Relaxed crystal structures

MgZn2F6 (P42/mnm), relaxed in r2SCAN:
{"group": "P4_2/mnm", "cell": {"a": 4.677, "c": 9.3}, "sites": [["Mg", "2a", 0, 0, 0], ["Zn", "4e", 0, 0, 0.3336], ["F", "4f", 0.2996, 0.2996, 0], ["F", "8j", 0.3046, 0.3046, 0.3365]]}

Mg3Zn7F20 (Cmmm), relaxed in r2SCAN:
{"group": "Cmmm", "cell": {"a": 6.611, "b": 6.616, "c": 15.534}, "sites": [["Mg", "2a", 0, 0, 0], ["Mg", "4l", 0, 0.5, 0.0974], ["Zn", "4k", 0, 0, 0.1967], ["Zn", "4l", 0, 0.5, 0.2975], ["Zn", "4k", 0, 0, 0.3989], ["Zn", "2c", 0.5, 0, 0.5], ["F", "4g", 0.3028, 0, 0], ["F", "8n", 0, 0.199, 0.0963], ["F", "8o", 0.3047, 0, 0.1954], ["F", "8n", 0, 0.1968, 0.2977], ["F", "8o", 0.3033, 0, 0.3987], ["F", "4j", 0, 0.1969, 0.5]]}

Mg3Zn7F20 (P2/m), relaxed in r2SCAN:
{"group": "P2/m", "cell": {"a": 4.677, "b": 3.1, "c": 23.452, "beta": 90.03}, "sites": [["Mg", "1a", 0, 0, 0], ["Mg", "2n", 0.5005, 0.5, 0.0969], ["Zn", "2m", -0.0012, 0, 0.196], ["Zn", "2n", 0.4994, 0.5, 0.2974], ["Zn", "2m", -0.0004, 0, 0.3987], ["Zn", "1h", 0.5, 0.5, 0.5], ["F", "2m", 0.3056, 0, 0.0585], ["F", "2n", 0.8059, 0.5, 0.0385], ["F", "2n", 0.1999, 0.5, 0.1564], ["F", "2m", 0.6924, 0, 0.1354], ["F", "2m", 0.2998, 0, 0.2578], ["F", "2n", 0.8003, 0.5, 0.2357], ["F", "2n", 0.1997, 0.5, 0.3593], ["F", "2m", 0.6994, 0, 0.3368], ["F", "2m", 0.2994, 0, 0.4607], ["F", "2n", 0.7994, 0.5, 0.438]]}

MgCdZnF6 (P42nm), relaxed in r2SCAN:
{"group": "P4_2nm", "cell": {"a": 4.825, "c": 9.63}, "sites": [["Cd", "2a", 0, 0, 0], ["Zn", "2a", 0, 0, 0.3319], ["Mg", "2a", 0, 0, 0.6673], ["F", "4c", 0.3202, 0.3202, 0.0028], ["F", "4c", 0.2967, 0.2967, 0.3175], ["F", "4c", 0.2919, 0.2919, 0.6792]]}

MgZnSiO4 (Pnma), relaxed in HSEsol:
{"group": "Pbnm", "cell": {"a": 4.743, "b": 10.188, "c": 5.943}, "sites": [["Zn", "4a", 0, 0, 0], ["Mg", "4c", 0.9906, 0.276, 0.25], ["Si", "4c", 0.4263, 0.0949, 0.25], ["O", "4c", 0.7666, 0.0947, 0.25], ["O", "4c", 0.2146, 0.4467, 0.25], ["O", "8d", 0.2785, 0.1647, 0.033]]}

ZnSO4 (Pnma), relaxed in HSEsol:
{"group": "Pnma", "cell": {"a": 8.557, "b": 6.648, "c": 4.741}, "sites": [["Zn", "4a", 0, 0, 0], ["S", "4c", 0.1782, 0.25, 0.4711], ["O", "4c", 0.1249, 0.25, 0.7663], ["O", "4c", 0.3523, 0.25, 0.4553], ["O", "8d", 0.1247, 0.0673, 0.3326]]}

ZnGaF5 (C2/c), relaxed in HSEsol:
{"group": "C2/c", "cell": {"a": 7.254, "b": 7.345, "c": 7.181, "beta": 120.2}, "sites": [["Ga", "4a", 0, 0, 0], ["Zn", "4b", 0, 0.5, 0], ["F", "4e", 0, 0.0591, 0.25], ["F", "8f", 0.2998, -0.0218, 0.1551], ["F", "8f", 0.0207, 0.2483, -0.0374]]}

Zn2GaF7 (P-1), relaxed in r2SCAN:
{"group": "P-1", "cell": {"a": 8.985, "b": 4.766, "c": 5.481, "alpha": 90.61, "beta": 88.85, "gamma": 104.75}, "sites": [["Zn", "1a", 0, 0, 0], ["Zn", "1g", 0, 0.5, 0.5], ["Zn", "2i", 0.3087, 0.6545, 0.8063], ["Ga", "2i", 0.301, 0.1451, 0.3049], ["F", "2i", 0.0871, 0.8829, 0.3125], ["F", "2i", 0.0792, 0.6999, 0.809], ["F", "2i", 0.215, 0.2807, 0.0142], ["F", "2i", 0.2122, 0.41, 0.4939], ["F", "2i", 0.3469, 1.0005, 0.5946], ["F", "2i", 0.3529, 0.8618, 0.115], ["F", "2i", 0.487, 0.4103, 0.2539]]}

CdZn2F6 (Pbcn), relaxed in r2SCAN:
{"group": "Pbcn", "cell": {"a": 14.788, "b": 5.585, "c": 5.279}, "sites": [["Cd", "4c", 0, 0.2847, 0.25], ["Zn", "8d", 0.3295, 0.3326, 0.1932], ["F", "8d", 0.0899, 0.0724, -0.0089], ["F", "8d", 0.4152, 0.0896, 0.0736], ["F", "8d", 0.7605, 0.1208, 0.1437]]}

CdZn2F6 (Pnma), relaxed in r2SCAN:
{"group": "Pnma", "cell": {"a": 11.182, "b": 7.466, "c": 5.221}, "sites": [["Cd", "4c", 0.0496, 0.25, 0.5401], ["Zn", "8d", 0.1413, -0.0066, 0.0541], ["F", "8d", -0.0254, 0.0498, 0.2441], ["F", "8d", 0.2048, 0.07, 0.3968], ["F", "4c", 0.1433, 0.25, -0.0744], ["F", "4c", -0.111, 0.25, 0.8002]]}
